Relaxed structures: Mo3MnAl2C2

In Mo3MnAl2C2, a fraction x of the Mn atoms was replaced by Fe. Every composition used one cell of 16 atoms with 2 of these sites, and the atoms and the lattice relaxed.

Mo3MnAl2C2 (Cm), spin-polarized, relaxed in r2SCAN:
{"group": "Cm", "cell": {"a": 5.174, "b": 2.986, "c": 13.222, "beta": 90.01}, "sites": [["Al", "2a", 0.0002, 0, 0.3245], ["Al", "2a", 0.3332, 0, 0.8333], ["C", "2a", 0.1666, 0.5, 0.5779], ["C", "2a", 0.1667, 0.5, 0.091], ["Mn", "2a", 0.3334, 0, 0.1672], ["Mo", "2a", 0.0001, 0, 0.9983], ["Mo", "2a", 0.0001, 0, 0.6697], ["Mo", "2a", 0.3331, 0, 0.4858]]}

Mo3MnAl2C2 (Cm), spin-polarized, relaxed in PBEsol:
{"group": "Cm", "cell": {"a": 5.145, "b": 2.97, "c": 13.073, "beta": 90.01}, "sites": [["Al", "2a", 0, 0, 0.3198], ["Al", "2a", 0.3333, 0, 0.8353], ["C", "2a", 0.1666, 0.5, 0.5776], ["C", "2a", 0.1667, 0.5, 0.0949], ["Mn", "2a", 0.3334, 0, 0.1647], ["Mo", "2a", 0, 0, 0.0002], ["Mo", "2a", 0.3333, 0, 0.4854], ["Mo", "2a", 0.4999, 0.5, 0.6698]]}

Mo3FeAl2C2 (Cm), relaxed in r2SCAN (doubtful: a missing or small moment may come from starting with too little spin, or none):
{"group": "Cm", "cell": {"a": 5.165, "b": 2.981, "c": 13.048, "beta": 90.01}, "sites": [["Al", "2a", 0.3332, 0, 0.8366], ["Al", "2a", 0.4999, 0.5, 0.3164], ["C", "2a", 0.1666, 0.5, 0.5766], ["C", "2a", 0.1667, 0.5, 0.1037], ["Fe", "2a", 0.3334, 0, 0.1589], ["Mo", "2a", 0.0001, 0, 0.0025], ["Mo", "2a", 0.0001, 0, 0.6698], ["Mo", "2a", 0.3333, 0, 0.4833]]}

Mo3FeAl2C2 (Cm), relaxed in PBEsol:
{"group": "Cm", "cell": {"a": 5.153, "b": 2.974, "c": 12.948, "beta": 90.0}, "sites": [["Al", "2a", 0.3332, 0, 0.8367], ["Al", "2a", 0.4999, 0.5, 0.3156], ["C", "2a", 0.1666, 0.5, 0.1038], ["C", "2a", 0.1667, 0.5, 0.5764], ["Fe", "2a", 0.3333, 0, 0.1593], ["Mo", "2a", 0, 0, 0.6692], ["Mo", "2a", 0.3335, 0, 0.4836], ["Mo", "2a", 0.5, 0.5, 0.0032]]}
